Relaxed point defects in Sc2GeS4 (Pnma)

Each is one defect in a periodic cell, named by the atoms that it adds and removes. Nearby atoms may have rearranged, and its site needn't be the most stable one. Unless it was free, the lattice is the bulk crystal's, which may come from another functional.

Cr in place of one Ge atom (CrGe11S48Sc24, charge -3, atomic moments summing to 1.4 μB), relaxed in HSE06:
84
Lattice="0 -11.1556 0 -11.8687 0 0 0 0 -13.4515" pbc="T T T"
S -4.497 -8.335 -12.909
S -4.498 -4.62 -12.903
S -4.574 -0.878 -12.821
S -1.056 -8.287 -12.535
S -1.093 -4.708 -12.525
S -1.107 -0.884 -12.514
Sc -6.983 -8.325 -12.275
Sc -6.94 -4.617 -12.308
Sc -7.055 -0.838 -12.205
Sc -11.191 -10.232 -11.973
Sc -11.097 -6.484 -12.022
Sc -11.236 -2.663 -12.026
S -9.507 -4.518 -11.729
S -9.575 -0.876 -11.582
S -9.502 -8.323 -11.394
Ge -2.319 -6.532 -11.304
Ge -2.795 -10.236 -10.634
Ge -2.763 -2.896 -10.641
S -6.471 -6.515 -10.458
S -6.641 -2.821 -10.453
S -6.692 -10.05 -10.389
S -0.603 -10.306 -9.684
S -0.491 -6.556 -9.724
Ge -8.897 -3.262 -9.689
S -0.575 -2.859 -9.683
Cr -8.002 -8.093 -9.563
Ge -8.578 -5.631 -8.871
S -3.525 -0.99 -8.915
S -3.498 -8.559 -8.822
S -3.508 -4.588 -8.847
Sc -5.118 -6.614 -8.274
Sc -5.403 -10.283 -8.206
Sc -5.328 -2.791 -8.177
Sc -0.97 -8.464 -7.923
Sc -1.019 -4.742 -7.926
Sc -0.968 -1.02 -7.868
S -6.935 -1.003 -7.582
S -6.856 -8.323 -7.544
S -6.81 -4.812 -7.518
S -10.369 -8.477 -7.304
S -10.385 -4.805 -7.23
S -10.417 -1.056 -7.241
S -1.373 -10.306 -6.265
S -1.385 -6.605 -6.29
S -1.368 -2.91 -6.259
Sc -10.791 -10.338 -5.646
S -4.86 -10.233 -5.621
Sc -10.826 -6.678 -5.594
S -4.802 -6.512 -5.588
Sc -10.808 -2.856 -5.577
S -4.89 -2.855 -5.63
Sc -6.63 -8.391 -5.052
Sc -6.631 -0.937 -5.133
Sc -6.674 -4.677 -4.998
S -8.341 -10.239 -4.544
S -8.364 -6.536 -4.534
S -8.358 -2.79 -4.513
Ge -3.391 -8.017 -4.21
Ge -3.429 -4.338 -4.231
Ge -3.36 -0.554 -4.118
S -11.311 -4.79 -3.852
S -11.309 -8.524 -3.843
S -11.314 -1.035 -3.825
S -5.36 -8.332 -2.859
S -5.363 -0.888 -2.859
S -5.364 -4.589 -2.841
Ge -9.321 -8.887 -2.492
Ge -9.337 -5.14 -2.498
Ge -9.341 -1.409 -2.497
S -2.477 -10.29 -2.181
S -2.472 -6.559 -2.206
S -2.464 -2.829 -2.182
Sc -0.768 -8.408 -1.618
Sc -0.782 -4.704 -1.619
Sc -0.781 -0.989 -1.543
S -10.895 -10.243 -1.079
S -10.847 -6.56 -1.118
Sc -4.908 -6.491 -1.08
S -10.897 -2.851 -1.11
Sc -4.928 -10.208 -1.045
Sc -4.897 -2.719 -1.038
S -7.365 -10.195 -0.483
S -7.345 -6.462 -0.506
S -7.329 -2.723 -0.451

Cr in place of one Ge atom (CrGe11S48Sc24, charge -4, atomic moments summing to 1.7 μB), relaxed in HSE06:
84
Lattice="0 -11.1556 0 -11.8687 0 0 0 0 -13.4515" pbc="T T T"
S -4.533 -8.334 -12.896
S -4.511 -4.613 -12.918
S -4.601 -0.877 -12.826
S -1.121 -8.302 -12.497
S -1.134 -4.687 -12.494
S -1.161 -0.895 -12.481
Sc -6.987 -8.343 -12.263
Sc -6.947 -4.632 -12.284
Sc -7.08 -0.857 -12.189
Sc -11.213 -10.24 -11.979
Sc -11.151 -6.495 -12.023
Sc -11.249 -2.677 -12.027
S -9.533 -4.542 -11.736
S -9.601 -0.885 -11.58
S -9.546 -8.34 -11.392
Ge -2.344 -6.518 -11.232
Ge -2.694 -10.212 -10.722
Ge -2.677 -2.873 -10.722
S -6.65 -2.835 -10.456
S -6.759 -10.081 -10.365
S -6.518 -6.49 -10.442
S -0.57 -10.299 -9.669
S -0.495 -6.542 -9.701
Ge -8.901 -3.342 -9.673
S -0.551 -2.846 -9.666
Cr -8.264 -8.308 -9.34
Ge -8.488 -5.727 -8.96
S -3.474 -8.528 -8.865
S -3.484 -4.593 -8.871
S -3.512 -0.984 -8.936
Sc -5.07 -6.574 -8.269
Sc -5.336 -10.303 -8.232
Sc -5.29 -2.79 -8.2
Sc -0.975 -8.451 -7.918
Sc -1.012 -4.722 -7.895
Sc -0.981 -1.009 -7.857
S -6.782 -4.801 -7.553
S -6.896 -0.993 -7.62
S -6.768 -8.338 -7.538
S -10.365 -8.479 -7.31
S -10.412 -4.764 -7.214
S -10.428 -1.044 -7.231
S -1.375 -10.29 -6.262
S -1.381 -6.604 -6.281
S -1.389 -2.884 -6.244
Sc -10.79 -10.332 -5.631
S -4.824 -10.233 -5.626
Sc -10.809 -6.647 -5.598
S -4.783 -6.509 -5.6
Sc -10.814 -2.86 -5.569
S -4.861 -2.833 -5.639
Sc -6.612 -0.921 -5.172
Sc -6.603 -8.378 -5.057
Sc -6.643 -4.65 -5.043
S -8.327 -6.507 -4.655
S -8.316 -10.211 -4.647
S -8.335 -2.759 -4.598
Ge -3.352 -7.959 -4.193
Ge -3.381 -4.256 -4.166
Ge -3.356 -0.512 -4.125
S -11.308 -8.512 -3.837
S -11.285 -4.801 -3.825
S -11.312 -1.034 -3.811
S -5.344 -8.32 -2.86
S -5.372 -4.579 -2.851
S -5.373 -0.872 -2.869
Ge -9.319 -8.947 -2.526
Ge -9.286 -5.273 -2.543
Ge -9.321 -1.468 -2.524
S -2.491 -10.276 -2.166
S -2.477 -6.543 -2.191
S -2.477 -2.829 -2.167
Sc -0.765 -8.392 -1.583
Sc -0.757 -4.698 -1.583
Sc -0.78 -0.971 -1.525
S -10.931 -10.232 -1.058
Sc -4.944 -10.211 -1.052
S -10.883 -6.563 -1.082
Sc -4.92 -6.48 -1.083
S -10.923 -2.832 -1.094
Sc -4.933 -2.717 -1.051
S -7.379 -10.186 -0.461
S -7.35 -6.489 -0.484
S -7.354 -2.734 -0.442
